Relaxed structures: MgMo on amorphous Al2O3

The learned potential PET-MAD made the oxide and the electrode by melting and quenching. DFT then relaxed the atoms toward forces of 0.1 eV/Å.

A periodic stack of oxide and electrode (Al58Mg31Mo31O87), relaxed in r2SCAN:
207
Lattice="10.5 0 0 0 10.5 0 0 0 26.4723" pbc="T T T"
O 9.795 10.243 0.016
O 7.296 8.545 0.228
Al 9.672 3.44 0.425
O 1.588 6.11 0.551
O 6.69 5.795 0.711
Al 10.432 6.455 0.733
O 0.977 3.335 1.024
O 4.026 1.84 1.144
O 3.84 4.712 1.117
O 8.826 2.036 1.233
O 2.139 9.642 1.32
O 6.285 3.326 1.365
O 9.594 5.016 1.409
Al 4.653 0.049 1.474
O 6.429 0.373 1.595
Al 9.679 0.503 1.603
Al 7.176 1.937 1.87
Al 2.537 5.628 1.91
Al 6.947 9.117 1.894
Al 4.603 3.295 1.957
O 10.398 7.791 1.997
O 5.206 8.717 1.969
O 0.617 1.149 2.256
Al 1.521 8.406 2.381
Al 6.725 5.967 2.478
O 2.788 7.243 2.665
O 7.546 7.567 2.744
O 8.582 9.937 2.699
Al 2.135 0.422 2.844
Al 1.147 2.974 2.764
O 3.885 0.115 3.092
Al 9.334 4.741 3.148
Al 4.421 7.702 3.196
O 1.882 4.739 3.317
O 7.605 4.678 3.317
O 5.197 6.114 3.332
Al 9.177 7.844 3.335
O 7.462 2.006 3.617
O 5.042 3.437 3.643
O 2.303 2.03 3.685
O 10.164 3.299 3.684
O 1.282 9.55 3.733
O 9.639 6.213 3.966
Al 7.885 0.392 4.224
Al 7.049 3.507 4.582
Al 4.595 4.788 4.728
O 4.355 8.579 4.703
Al 4.643 10.322 4.681
O 6.379 10.333 4.757
O 9.499 0.644 4.962
O 9.602 8.373 5.016
Al 0.193 9.778 5.129
Al 9.885 2.397 5.237
Al 2.086 5.237 5.181
Al 2.586 2.223 5.416
O 3.572 6.225 5.357
O 3.163 3.86 5.541
O 6.078 4.554 5.656
Al 9.751 6.618 5.697
O 3.504 0.723 5.779
O 8.47 3.289 5.752
O 0.923 2.32 6.081
O 0.752 5.839 6.108
Al 4.366 7.618 6.204
O 1.137 9.76 6.54
O 8.375 6.113 6.677
O 5.996 7.235 6.713
Al 6.529 5.569 7.052
Al 2.722 10.32 7.249
O 3.884 8.912 7.296
Mg 8.962 4.328 7.598
Mg 7.725 7.891 7.723
Mg 0.828 2.147 8.154
Mg 0.154 9.339 8.236
Mg 5.493 9.67 8.531
Mg 8.032 1.419 8.707
Mg 1.209 6.091 8.735
Mg 4.389 5.678 9.148
Mo 2.933 8.594 9.432
Mg 4.892 2.016 9.468
Mo 2.401 0.401 9.841
Mg 7 4.24 10.014
Mo 9.795 3.574 10.225
Mg 2.458 3.73 10.203
Mo 9.207 6.664 10.206
Mo 8.373 9.336 10.19
Mo 10.152 0.572 10.4
Mo 0.685 8.351 10.725
Mg 6.355 7.243 10.845
Mg 4.769 9.839 11.341
Mo 7.363 1.207 11.522
Mo 0.231 5.39 11.611
Mg 3.087 6.965 11.625
Mg 1.128 2.103 11.942
Mo 3.93 2.096 12.081
Mo 4.813 4.711 12.183
Mo 2 9.862 12.205
Mo 8.955 7.618 12.495
Mo 9.111 2.743 12.562
Mo 7.871 5.198 12.654
Mo 10.028 10.247 12.74
Mo 7.189 9.521 12.883
Mo 6.421 3.008 13.148
Mg 2.137 4.158 13.396
Mo 6.269 7.292 13.681
Mg 1.118 7.474 13.716
Mo 5.387 0.719 13.805
Mo 2.759 1.17 13.925
Mo 3.975 6.06 14.085
Mo 9.852 5.176 14.155
Mg 3.831 8.874 14.328
Mo 8.173 0.969 14.42
Mo 9.102 8.666 14.92
Mo 5.875 4.808 14.968
Mo 4.139 3.053 15.052
Mg 0.375 2.418 15.231
Mo 8.271 3.562 15.316
Mo 7.847 6.518 15.372
Mg 1.14 9.94 15.454
Mg 6.542 9.348 15.698
Mo 6.315 2.028 16.009
Mg 2.191 5.422 16.171
Mo 9.08 0.216 16.421
Mg 3.983 0.445 16.598
Mg 5.044 6.983 16.61
Mg 9.819 5.219 17.12
Mg 6.718 4.786 17.736
Mg 2.425 8.17 17.652
Mg 9.128 8.195 17.824
Mg 3.481 3.317 17.85
Mg 6.672 0.145 18.052
Mg 8.451 2.462 18.065
O 2.331 3.899 19.428
Al 2.456 5.736 19.413
O 3.36 8.425 19.355
Al 8.727 5.026 19.718
O 6.877 5.071 19.783
Al 4.915 9.167 19.751
O 9.128 8.338 19.924
O 7.893 2.319 19.996
O 6.612 10.118 19.984
O 6.016 7.694 20.134
O 1.389 7.006 20.325
O 10.045 3.81 20.389
Al 7.503 8.624 20.486
Al 5.613 6.016 20.569
O 0.338 1.51 20.655
Al 1.348 3.147 20.681
O 3.801 5.876 20.765
Al 6.88 1.169 20.852
Al 10.269 7.409 20.95
Al 2.755 8.253 21.006
Al 9.282 2.187 21.128
O 9.259 5.972 21.176
O 4.269 9.477 21.432
O 1.556 9.462 21.552
O 5.394 1.489 21.658
O 2.424 1.982 21.73
O 8.356 0.696 21.798
Al 1.24 0.648 21.867
O 1.474 4.583 21.973
Al 10.187 4.728 22.115
O 7.466 8.601 22.242
Al 4.002 2.215 22.419
Al 2.989 5.423 22.447
O 6 5.977 22.373
O 4.284 3.938 22.648
O 2.675 7.456 22.646
O 9.686 3.054 22.657
O 10.406 7.667 22.78
Al 4.911 10.176 22.962
Al 6.376 7.54 23.139
Al 1.24 8.776 23.219
Al 8.147 10.117 23.193
Al 5.832 4.466 23.339
O 0.542 0.101 23.46
O 7.181 3.306 23.456
O 6.495 0.124 23.652
O 9.522 5.296 23.745
O 4.976 8.453 23.712
O 4.021 1.064 23.821
Al 9.195 7.046 24.075
Al 8.959 3.609 24.16
O 3.109 5.732 24.238
Al 6.965 1.7 24.288
O 8.908 8.974 24.279
O 8.637 1.146 24.438
Al 3.54 7.515 24.362
O 7.297 6.937 24.519
O 2.2 8.732 24.801
Al 10.337 0.863 24.955
O 5.524 4.727 25.071
O 10.458 2.797 25.288
O 3.201 3.222 25.464
Al 4.279 1.669 25.638
O 5.969 2.21 25.594
O 1.558 0.936 25.747
Al 3.858 5.063 25.71
O 8.298 3.877 25.815
O 9.691 7.241 25.849
O 4.516 6.978 25.852
Al 1.64 2.684 25.999
Al 6.298 7.108 26.044
Al 8.874 8.832 25.982
Al 2.455 9.944 26.078
O 4.152 10.391 26.199
Al 6.627 4.091 26.292

A periodic stack of oxide and electrode (Al58Mg31Mo31O87), relaxed in r2SCAN:
207
Lattice="10.5 0 0 0 10.5 0 0 0 27.6935" pbc="T T T"
O 1.456 2.266 0.139
O 9.202 4.907 0.449
O 6.397 3.922 0.472
Al 3.022 6.246 0.452
Al 0.421 0.816 0.583
Al 5.922 2.214 0.657
O 6.644 6.42 0.676
O 4.141 1.794 0.828
O 2.945 4.54 0.795
Al 3.688 0.041 0.931
O 1.847 10.201 0.978
Al 2.828 2.935 1.216
O 1.212 6.502 1.253
Al 5.801 7.962 1.314
Al 1.275 8.323 1.258
Al 7.64 5.105 1.387
O 9.885 8.603 1.406
Al 10.316 5.607 1.64
O 4.199 7.034 1.735
O 5.089 9.767 1.726
O 10.273 1.458 2.098
O 6.384 1.767 2.304
O 8.874 6.417 2.397
O 8.19 10.089 2.741
Al 6.42 0.013 2.809
O 6.751 8.03 2.799
Al 8.607 8.302 2.832
O 2.39 2.642 2.93
O 0.36 4.465 2.85
O 2.037 8.275 2.938
Al 0.605 2.735 3.035
O 7.564 4.403 2.993
Al 3.355 6.976 3.324
Al 9.328 0.768 3.551
Al 6.751 2.99 3.716
O 2.809 5.363 3.864
Al 8.274 5.835 4.036
O 7.938 1.703 4.278
O 5.004 3.305 4.301
Al 3.168 3.506 4.381
Al 1.01 5.328 4.442
Al 1.178 8.777 4.385
O 5.871 9.976 4.377
O 10.405 2.03 4.45
O 8.68 7.663 4.527
Al 6.125 8.013 4.514
O 10.311 9.924 4.452
O 4.298 7.735 4.683
O 6.579 6.22 4.759
O 9.712 5.254 4.976
O 1.138 7.092 5.093
O 1.566 3.847 5.347
O 7.204 3.688 5.542
O 2.222 9.598 5.558
O 3.494 2.125 5.868
Al 8.055 2.137 6.036
Al 0.477 2.602 5.995
Al 5.148 2.825 6.087
Al 3.517 8.504 6.107
Al 6.054 10.248 6.11
Al 6.568 5.21 6.201
O 6.821 8.589 6.159
Al 8.4 7.791 6.321
Al 10.267 10.263 6.286
O 6.308 1.496 6.465
O 8.743 0.557 6.651
Al 2.771 0.665 6.687
O 0.978 1.054 6.673
Al 9.467 4.98 6.715
O 9.488 3.2 6.781
O 10.073 8.5 6.805
O 4.404 9.917 6.755
O 8.042 6.052 6.912
Al 0.984 7.271 6.904
O 5.234 4.388 7.017
O 2.691 7.556 7.336
O 0.298 5.784 7.54
Mg 7.934 0.081 8.452
Mg 4.603 10.262 8.819
Mg 5.067 4.634 8.988
Mg 3.437 7.439 9.274
Mg 0.7 5.498 9.514
Mg 1.496 10.134 9.818
Mg 9.597 8.165 9.973
Mg 3.081 2.293 10.111
Mo 6.658 9.051 10.403
Mo 7.359 6.339 10.677
Mg 5.926 1.477 10.803
Mg 8.965 0.363 11.06
Mg 8.188 3.584 11.196
Mo 2.963 5.263 11.306
Mo 3.831 9.71 11.57
Mg 0.702 3.251 11.669
Mo 5.157 4.214 11.656
Mo 5.234 7.477 11.672
Mo 2.051 7.813 11.675
Mo 9.927 6.056 12.033
Mo 8.053 8.248 12.377
Mo 1.714 0.475 12.519
Mo 0.027 9.056 12.648
Mo 3.316 2.835 12.916
Mo 6.996 5.557 12.952
Mg 6.234 10.211 13.163
Mg 9.685 1.442 13.476
Mo 3.816 6.005 13.589
Mg 6.596 2.669 13.755
Mo 1.409 5.059 13.799
Mo 9.414 4.242 13.861
Mo 3.871 8.68 13.937
Mo 6.414 7.607 14.318
Mo 9.261 6.741 14.364
Mo 1.187 7.672 14.369
Mo 3.815 0.789 14.538
Mo 1.43 2.655 14.837
Mo 1.419 10.432 14.933
Mo 4.251 3.886 15.015
Mg 8.821 9.618 14.995
Mg 7.061 4.936 15.742
Mg 9.103 2.443 16.082
Mo 2.528 6.317 16.158
Mo 4.873 6.92 16.262
Mo 3.044 8.955 16.283
Mg 5.785 9.828 16.315
Mg 10.377 5.184 16.464
Mo 6.032 2.259 16.62
Mg 7.914 7.6 16.789
Mo 2.429 3.809 16.941
Mo 3.707 1.469 16.952
Mg 0.344 8.303 17.047
Mg 0.883 1.019 17.542
Mo 4.839 4.23 17.691
Mg 8.353 0.29 18.099
Mg 7.68 3.8 18.526
Mg 6.319 6.702 18.895
Mg 3.497 9.664 18.867
Mg 2.521 6.453 19.079
Mg 5.565 1.524 19.205
Mg 0.342 4.141 19.307
Mg 2.707 2.402 19.553
Al 5.11 4.455 20.202
O 1.07 5.713 20.237
O 3.249 8.227 20.231
Al 0.027 0.838 20.42
O 0.822 2.566 20.796
O 6.359 7.481 20.758
O 0.73 9.72 21.057
Al 4.647 7.542 21.218
O 4.271 5.748 21.325
O 5.112 3.311 21.566
O 9.254 0.602 21.695
Al 0.477 6.431 21.669
O 9.517 7.467 21.675
Al 2.317 9.083 21.685
Al 7.677 7.331 21.997
Al 9.656 9.33 22.104
O 1.775 7.487 22.385
O 4.271 8.741 22.433
Al 0.87 3.209 22.469
O 6.875 0.993 22.628
Al 3.964 4.532 22.598
O 7.895 8.929 22.754
O 2.584 3.365 22.889
O 0.344 4.967 22.86
Al 5.881 2.415 22.98
O 7.248 6.015 22.989
Al 8.623 1.664 23.12
O 2.398 10.306 23.084
O 10.446 2.022 23.452
O 7.565 3.18 23.498
O 10.378 9.545 23.724
Al 7.107 10.13 23.72
O 4.528 1.216 23.752
Al 4.115 9.905 23.759
O 4.89 3.697 23.92
O 3.5 5.769 23.956
Al 2.539 7.228 23.958
Al 1.045 0.423 24.125
Al 7.45 4.841 24.202
Al 3.419 2.472 24.271
Al 0.143 5.429 24.565
O 8.272 0.608 24.703
O 0.922 7.003 24.807
O 3.348 8.531 24.824
O 5.797 9.695 24.819
O 1.953 1.703 25.03
O 8.975 5.186 25.107
Al 0.036 8.564 25.184
Al 4.393 4.912 25.255
O 6.235 5.041 25.55
O 3.392 3.515 25.805
O 1.195 9.812 25.782
O 0.672 4.339 25.911
Al 1.774 2.998 26.236
O 9.299 8.15 26.264
Al 2.713 9.107 26.333
Al 8.308 1.179 26.37
Al 9.47 4.256 26.538
O 8.965 2.686 26.568
Al 5.865 9.987 26.575
O 4.255 5.951 26.783
O 6.585 1.103 27.05
O 4.111 10.027 26.964
Al 5.857 5.368 27.228
O 9.409 0.202 27.434
O 2.418 7.916 27.55
Al 8.8 9.005 27.646
O 6.91 8.957 27.667

A periodic stack of oxide and electrode (Al58Mg31Mo31O87), relaxed in r2SCAN:
207
Lattice="10.5 0 0 0 10.5 0 0 0 27.4088" pbc="T T T"
O 5.172 2.162 0.04
O 0.273 7.162 0.054
O 6.422 10.146 0.094
O 4.554 5.111 0.18
O 7.358 3.877 0.334
Al 6.326 8.468 0.367
O 1.002 1.387 0.597
Al 1.233 3.152 0.613
Al 5.678 3.799 0.608
O 8.046 7.93 0.68
Al 6.254 1.037 1.038
Al 2.975 5.058 1.013
O 1.039 9.335 1.143
Al 8.536 3.215 1.392
O 10.289 3.726 1.471
O 5.046 8.117 1.472
O 2.766 3.378 1.6
O 7.96 1.491 1.658
Al 0.846 7.642 1.821
O 2.18 6.331 1.932
Al 1.307 0.329 2.036
O 5.417 3.755 2.407
O 9.784 6.699 2.43
Al 8.202 7.482 2.399
O 5.274 1.099 2.529
O 2.863 0.701 2.73
Al 3.863 2.436 2.695
Al 10.042 4.959 2.834
O 6.744 6.496 2.803
Al 8.626 0.359 2.878
O 8.381 4.243 2.874
Al 5.179 7.397 3.017
O 10.411 0.465 3.104
Al 6.704 4.737 3.22
O 8.082 9.129 3.151
Al 4.332 10.389 3.426
O 1.321 7.899 3.696
O 4.157 6.174 3.791
Al 2.283 6.333 3.763
O 0.874 5.101 4.002
O 4.906 8.811 4.113
O 3.262 2.957 4.327
O 8.397 0.94 4.515
Al 10.339 0.547 4.929
O 4.307 0.618 5.024
O 6.828 4.688 4.952
Al 8.111 8.897 4.991
O 8.067 7.205 5.132
Al 0.722 8.471 5.313
O 0.329 2.165 5.391
O 9.719 9.425 5.372
O 1.514 10.093 5.489
Al 1.913 2.894 5.563
Al 4.191 5.891 5.644
O 2.473 6.189 5.564
Al 4.369 2.354 5.67
Al 0.746 5.543 5.843
Al 8.066 5.665 5.843
O 9.536 4.732 5.872
O 6.84 9.769 5.937
Al 7.422 1.037 5.987
Al 5.243 8.849 5.957
O 6.096 2.22 6.133
Al 3 0.158 6.191
O 4.54 4.228 6.232
O 5.278 7.103 6.361
O 0.301 7.17 6.443
Al 6.248 3.953 6.459
O 2.919 1.87 6.646
Al 9.904 3.135 6.726
O 1.31 4.083 6.709
O 8.654 1.813 6.962
O 4.006 9.525 7.046
O 7.244 5.068 7.378
Mg 6.242 6.646 8.249
Mg 10.139 7.271 8.37
Mg 1.304 3.794 8.773
Mg 9.269 1.468 8.89
Mg 3.91 9.604 9.044
Mg 8.396 4.551 9.139
Mg 7.814 9.207 9.441
Mg 3.145 6.319 9.535
Mg 0.143 9.483 10.328
Mg 6.421 1.569 10.61
Mg 2.042 1.25 10.684
Mg 5.332 7.855 10.803
Mg 5.582 4.921 10.908
Mo 8.095 6.707 10.969
Mg 0.709 6.238 11.142
Mo 2.739 4.031 11.329
Mo 2.66 8.51 11.406
Mg 10.302 3.384 11.492
Mo 4.369 0.086 12.112
Mo 7.077 9.429 12.151
Mo 3.522 6.307 12.49
Mg 9.285 0.716 12.72
Mg 7.385 3.632 12.657
Mg 9.713 8.291 12.694
Mo 4.446 2.893 12.795
Mo 6.876 6.832 13.027
Mo 1.695 9.918 13.062
Mo 9.515 5.528 13.333
Mo 6.368 0.902 13.485
Mo 1.552 1.96 13.471
Mo 1.601 4.543 13.518
Mo 4.622 8.594 13.644
Mo 5.09 5.001 14.136
Mo 1.481 7.203 14.093
Mo 9.664 3.032 14.3
Mo 7.62 9.21 14.546
Mo 3.596 0.848 14.575
Mo 7.741 5.102 15.167
Mo 9.103 7.216 15.248
Mg 10.47 9.897 15.333
Mo 6.086 2.705 15.378
Mo 3.32 3.514 15.409
Mo 3.17 6.281 15.604
Mo 3.086 8.945 15.6
Mg 6.02 7.319 15.839
Mo 7.903 0.866 15.916
Mg 0.403 5.044 16.046
Mo 5.443 10.203 16.073
Mg 0.955 2.165 16.427
Mo 8.568 3.188 16.594
Mo 4.54 2.117 17.155
Mg 5.538 4.822 17.171
Mg 0.922 7.653 17.203
Mg 8.272 8.828 17.358
Mg 2.578 0.064 17.797
Mg 8.54 5.956 17.943
Mg 4.17 7.72 18.032
Mg 2.757 4.503 18.162
Mo 6.41 0.172 18.353
Mg 9.265 0.898 18.35
Mo 6.722 2.445 18.385
Mg 10.18 3.823 18.948
O 4.105 7.58 20.029
O 2.587 4.858 20.291
O 5.883 10.06 20.296
O 9.615 3.12 20.699
Al 2.885 6.532 20.743
O 1.367 7.446 20.778
O 6.627 2.693 20.859
Al 4.635 9.015 20.889
Al 9.351 6.665 21.003
O 3.065 9.975 20.967
Al 6.869 0.84 21.064
O 1.478 2.165 21.06
Al 8.087 3.79 21.056
O 7.897 5.572 21.219
Al 1.494 9.114 21.24
O 0.299 10.404 21.26
O 3.866 2.441 21.431
O 8.818 8.252 21.446
Al 10.279 1.714 21.541
Al 2.434 3.588 21.463
O 8.548 0.806 21.626
Al 2.759 1.067 21.651
Al 5.295 3.287 21.899
O 5.266 5.014 21.998
Al 9.292 9.75 22.03
O 5.061 8.53 22.516
Al 6.849 5.398 22.619
O 3.02 6.565 22.568
O 6.087 0.608 22.722
O 10.204 6.237 22.682
O 7.766 3.794 22.927
Al 1.326 6.976 23.034
O 1.399 8.73 22.988
O 2.21 0.768 23.31
O 10.396 2.336 23.259
O 2.361 3.692 23.273
Al 4.524 7.01 23.471
O 5.256 3.079 23.736
O 6.417 6.633 23.758
O 9.7 9.968 23.754
Al 5.464 9.688 23.881
Al 6.242 1.676 24.13
Al 8.958 3.016 24.06
Al 0.991 10.068 24.118
Al 1.545 2.21 24.213
Al 3.773 3.893 24.372
Al 9.847 5.9 24.429
O 7.136 9.289 24.637
O 7.944 1.604 24.73
O 4.218 5.58 24.79
O 1.045 6.378 24.762
O 4.301 8.45 24.772
O 5.132 0.625 25.013
O 9.496 4.337 25.011
Al 7.174 7.558 25.012
Al 8.573 10.388 25.045
O 0.768 1.033 25.339
O 8.852 7.152 25.373
O 3.077 2.623 25.451
O 1.41 9.107 25.592
Al 3.097 8.875 26.016
Al 4.061 1.321 26.242
Al 4.578 6.373 26.332
Al 1.459 6.355 26.449
O 6.085 7.299 26.408
O 9.499 9.805 26.49
O 3.036 7.196 26.717
Al 0.92 10.46 26.788
O 3.119 10.458 26.808
Al 9.376 8.062 26.882
O 1.739 4.721 27.148

A periodic stack of oxide and electrode (Al58Mg31Mo31O87), relaxed in r2SCAN:
207
Lattice="10.5 0 0 0 10.5 0 0 0 28.4637" pbc="T T T"
O 4.788 3.147 0.368
Al 9.296 5.673 0.408
O 5.712 7.834 0.351
O 5.09 0.292 0.471
Al 3.883 1.693 0.526
Al 2.128 5.735 0.558
Al 4.462 9.11 0.608
O 7.317 2.002 0.731
Al 9.906 9.917 0.688
O 8.612 4.004 0.805
O 1.27 9.843 0.802
Al 6.858 0.342 0.863
Al 6.469 3.593 0.87
O 8.188 6.817 0.943
O 10.04 1.198 0.961
O 0.422 5.405 0.979
O 2.339 7.415 1.085
Al 1.384 1.023 1.398
Al 6.615 6.771 1.57
O 5.826 5.141 1.75
Al 8.982 2.446 1.797
O 3.018 1.781 2.084
O 2.533 4.917 2.162
O 9.547 9.203 2.234
O 3.969 9.256 2.312
O 6.771 10.068 2.532
O 0.132 2.987 2.61
Al 0.729 4.666 2.635
Al 4.234 5.14 2.695
Al 2.866 7.882 2.722
Al 8.065 8.903 3.145
O 1.076 0.496 3.163
O 7.871 2.326 3.159
O 6.892 7.516 3.174
O 4.231 6.812 3.284
Al 5.154 10.042 3.428
Al 0.227 9.51 3.635
Al 3.587 2.384 3.656
O 1.467 8.171 3.741
O 5.008 1.264 3.858
O 4.435 3.936 3.932
O 10.372 5.328 3.948
Al 0.609 1.977 4.042
Al 6.739 1.812 4.353
O 2.09 2.868 4.547
Al 5.628 7.339 4.463
O 9.193 9.089 4.53
O 5.166 8.997 4.816
O 9.972 1.26 5.04
O 6.439 3.158 5.432
O 7.197 0.511 5.493
O 2.208 6.053 5.525
Al 1.355 7.564 5.499
Al 9.894 5.385 5.618
O 5.665 5.997 5.581
Al 5.101 4.316 5.689
Al 2.121 4.324 5.811
O 7.358 7.896 6.019
O 10.204 7.074 6.091
Al 9.042 8.402 6.137
O 1.25 9.224 6.078
Al 8.784 0.863 6.179
O 8.263 5.169 6.304
O 0.43 4.115 6.403
O 3.643 3.894 6.579
Mg 6.156 9.498 6.572
Al 7.501 3.639 6.768
Al 6.916 6.415 6.988
O 8.655 2.383 7.123
O 9.313 9.906 7.162
Al 0.753 10.188 7.465
O 0.776 1.492 7.561
O 6.103 4.302 7.604
Al 10.306 2.99 7.714
Mg 4.365 3.59 8.444
Mg 1.942 1.71 9.163
Mg 8.492 9.518 9.162
Mg 3.66 7.272 9.29
Mo 6.525 5.275 9.536
Mg 4.856 10.288 9.486
Mo 6.416 7.696 9.616
Mg 9.474 4.34 10.097
Mg 1.553 9.473 10.097
Mg 2.246 4.813 10.586
Mo 4.003 2.306 10.909
Mo 4.925 5.602 11.338
Mg 10.002 7.463 11.475
Mg 8.812 0.912 11.572
Mo 6.257 3.036 11.553
Mo 7.531 6.004 11.703
Mo 4.719 8.213 11.839
Mo 7.289 8.559 11.885
Mo 2.321 7.637 12.013
Mo 5.955 0.367 12.119
Mg 1.24 2.248 12.228
Mo 3.445 0.202 12.327
Mg 8.815 3.661 12.945
Mg 0.64 9.955 12.938
Mo 3.608 3.6 12.957
Mg 0.762 5.139 13.122
Mo 6.101 4.576 13.573
Mo 3.364 6.164 13.717
Mo 7.242 1.549 13.845
Mo 5.775 7.303 14.093
Mo 8.414 6.296 14.171
Mo 0.419 7.548 14.309
Mo 4.869 1.983 14.395
Mo 2.923 8.706 14.453
Mg 8.318 9.298 14.522
Mo 5.274 9.788 14.461
Mo 2.541 0.882 14.756
Mg 10.134 1.708 14.834
Mo 2.29 3.718 15.243
Mo 7.361 3.361 15.665
Mo 4.548 4.801 15.757
Mg 10.075 4.487 15.975
Mo 1.741 6.41 16.04
Mo 7.006 5.777 16.156
Mg 0.755 9.682 16.295
Mo 3.971 7.334 16.388
Mg 6.7 0.742 16.611
Mg 9.437 7.359 16.798
Mo 4.229 2.367 16.87
Mg 6.502 8.401 16.923
Mo 1.747 1.936 16.988
Mg 3.644 10.071 17.169
Mg 9.235 2.017 17.588
Mo 6.308 3.237 17.921
Mg 2.506 4.517 18.067
Mg 5.258 6 18.483
Mg 8.215 5.094 18.649
Mg 2.046 7.776 18.824
Mg 0.869 1.879 19.673
Mg 4.129 2.341 19.695
Mg 7.316 1.357 19.886
O 9.287 5.519 20.179
O 3.807 4.025 20.852
O 0.978 7.993 20.876
Al 10.108 6.855 20.991
O 0.01 2.621 21.312
Al 9.868 4.266 21.267
Al 5.001 5.299 21.318
O 3.931 1.445 21.5
O 8.563 0.535 21.833
O 0.536 5.474 21.85
O 6.633 6.005 21.835
O 8.823 7.807 21.824
O 3.75 6.349 22.243
O 8.482 3.691 22.337
Al 9.254 2.032 22.423
Al 3.943 3.064 22.362
Al 2.161 5.558 22.53
Al 1.427 8.572 22.479
Al 8.968 9.465 22.51
O 5.505 3.95 22.773
O 3.051 9.28 22.778
Al 3.866 0.414 22.885
Al 7.111 4.661 22.917
Al 7.288 7.292 22.895
O 2.55 3.973 23.17
O 0.116 9.495 23.304
O 1.715 7.088 23.527
Al 3.846 7.682 23.457
O 5.615 7.874 23.491
O 7.783 8.964 23.724
O 3.748 2.006 23.921
O 5.179 0.044 23.991
O 7.813 5.939 24.1
O 9.58 1.997 24.177
Al 6.217 9.245 24.446
Al 2.935 3.591 24.881
O 10.377 5.016 24.994
Al 0.06 9.363 25.119
Al 5.031 1.641 25.2
Al 10.412 3.254 25.248
Al 1.087 6.393 25.214
O 3.513 7.9 25.232
O 2.582 5.327 25.299
O 10.181 7.587 25.278
Al 8.464 1.34 25.495
O 6.77 1.545 25.468
Al 8.905 6.272 25.533
O 1.547 2.622 25.623
O 9.09 10.175 25.821
O 4.403 3.301 25.927
O 1.426 10.087 25.954
Al 3.887 9.392 26.121
O 3.833 0.662 26.181
O 5.687 9.015 26.166
Al 2.115 1.129 26.494
O 9.206 2.663 26.498
Al 3.354 6.427 26.461
O 7.798 7.534 26.483
O 5.132 6.127 26.591
O 1.681 6.992 26.99
Al 6.121 7.487 27.026
O 9.066 5.359 27.126
Al 8.667 8.94 27.092
Al 4.849 4.337 27.313
Al 8.303 3.792 27.459
O 6.625 4.176 27.614
O 3.35 8.928 27.737
O 3.331 5.193 27.899
O 10.209 8.637 27.875
Al 1.565 8.468 28.131
O 2.283 1.529 28.217
O 8.07 9.911 28.447
